Relaxed surfaces of Cu2GeSeS2 (Imm2)

Miller indices refer to the conventional cell with roughly a = 3.9 Å, b = 11.4 Å, c = 5.4 Å. A slab's termination, or an adsorbate's site, needn't be the most stable one. Unless it was free, the lattice is the bulk crystal's, which may come from another functional.

A (010) slab (4 Cu, 2 Ge, 4 S and 2 Se atoms), relaxed in r2SCAN:
12
Lattice="3.8301 0 0 0 5.3783 0 0 0 23.76" pbc="T T F"
S 1.915 4.148 7.121
Cu 0 5.127 7.596
Ge 1.915 3.075 9.04
Se 0 1.534 9.103
S 1.915 4.216 10.96
Cu 0 0.046 11.072
Cu 1.915 2.735 12.688
S 0 1.527 12.8
Ge 0 0.386 14.72
Se 1.915 4.224 14.657
Cu 1.915 2.438 16.164
S 0 1.459 16.639

A (010) slab with GeSe beyond the crystal's formula (4 Cu, 3 Ge, 4 S and 3 Se atoms), relaxed in r2SCAN:
14
Lattice="3.8301 0 0 0 5.3783 0 0 0 25.4044" pbc="T T F"
Ge 0 0.309 6.873
Se 1.915 4.083 7.089
S 0 1.452 8.944
Cu 1.915 2.638 9.033
Cu 0 0.039 10.693
S 1.915 4.195 10.771
Se 0 1.501 12.702
Ge 1.915 3.062 12.702
S 1.915 4.195 14.633
Cu 0 0.039 14.711
Cu 1.915 2.638 16.372
S 0 1.452 16.46
Se 1.915 4.083 18.316
Ge 0 0.309 18.532

A (010) slab with GeS2Se beyond the crystal's formula (6 Cu, 4 Ge, 8 S and 4 Se atoms), relaxed in r2SCAN:
22
Lattice="5.3783 0 0 0 7.6603 0 0 0 23.76" pbc="T T F"
S 4.286 2.014 7.277
S 4.29 5.634 7.298
Cu 4.997 7.656 7.622
Se 1.438 3.831 8.931
Ge 3.027 1.977 9.018
Ge 3.028 5.68 9.038
Se 1.498 7.658 9.09
S 4.154 1.923 10.981
Cu 0.05 3.832 10.982
S 4.151 5.736 11.003
Cu 0.003 7.657 11.055
Cu 2.692 1.919 12.705
S 1.462 3.84 12.757
Cu 2.739 5.743 12.778
S 1.465 7.652 12.779
Se 4.187 1.917 14.67
Ge 0.339 3.895 14.722
Ge 0.338 7.598 14.742
Se 4.127 5.745 14.829
Cu 2.308 1.919 16.138
S 1.601 3.941 16.462
S 1.597 7.561 16.483

A (010) slab with Ge2S2 beyond the crystal's formula (8 Cu, 6 Ge, 10 S and 4 Se atoms), relaxed in r2SCAN:
28
Lattice="6.6027 0 0 2.1591 6.2397 0 0 0 29.1974" pbc="T T F"
S 1.031 2.343 7.667
Se 4.278 0.73 8.656
Ge 6.263 1.861 9.323
Ge 2.679 2.623 9.291
S 1.093 0.619 10.591
Cu 6.131 5.828 10.727
S 5.891 3.597 10.772
Cu 1.396 2.74 11.389
Cu 4.73 2.836 12.557
Cu 2.374 6.176 12.557
S 4.635 0.571 12.651
S 2.697 3.882 12.755
Se 1.403 0.699 14.599
Ge 1.687 3.16 14.599
Se 5.878 3.675 14.599
Ge 5.901 6.132 14.599
S 2.697 3.882 16.442
S 4.635 0.571 16.547
Cu 4.73 2.836 16.641
Cu 2.374 6.176 16.64
Cu 1.396 2.74 17.808
S 5.891 3.597 18.425
Cu 6.131 5.828 18.471
S 1.093 0.619 18.606
Ge 6.263 1.861 19.875
Ge 2.679 2.623 19.906
Se 4.278 0.73 20.541
S 1.031 2.343 21.53

A (010) slab with Ge2 beyond the crystal's formula (8 Cu, 6 Ge, 8 S and 4 Se atoms), relaxed in r2SCAN:
26
Lattice="5.3783 0 0 0 7.6603 0 0 0 25.4044" pbc="T T F"
Se 4.378 5.745 6.828
Ge 4.985 0.197 7.909
Ge 4.985 3.634 7.909
Cu 3.014 5.745 8.833
S 1.649 3.908 8.89
S 1.649 7.582 8.89
Cu 2.463 1.915 9.382
Cu 0.151 0.011 10.605
Cu 0.151 3.819 10.605
S 4.245 1.915 10.807
S 4.287 5.745 10.82
Ge 3.086 1.915 12.702
Se 1.544 3.832 12.702
Ge 3.106 5.745 12.702
Se 1.544 7.659 12.702
S 4.245 1.915 14.597
S 4.287 5.745 14.584
Cu 0.151 0.011 14.799
Cu 0.151 3.819 14.799
Cu 2.463 1.915 16.023
S 1.649 3.908 16.515
S 1.649 7.582 16.515
Cu 3.014 5.745 16.572
Ge 4.985 0.197 17.495
Ge 4.985 3.634 17.495
Se 4.378 5.745 18.576

A (010) slab with Ge2S2 beyond the crystal's formula (4 Cu, 4 Ge, 6 S and 2 Se atoms), relaxed in r2SCAN:
16
Lattice="3.8301 0 0 0 5.3783 0 0 0 31.0366" pbc="T T F"
Ge 1.303 5.299 8.221
S 3.341 1.315 8.756
Cu 0.188 0.054 10.515
S 2.038 4.254 10.871
Se 0.007 1.55 12.654
Ge 1.91 3.091 12.741
Cu 0.001 0.107 14.643
S 1.917 4.247 14.633
S 3.828 1.558 16.404
Cu 1.914 2.796 16.393
Ge 0.005 0.401 18.295
Se 1.908 4.239 18.383
S 3.707 1.564 20.166
Cu 1.727 2.743 20.522
S 2.404 4.004 22.28
Ge 0.613 2.61 22.815
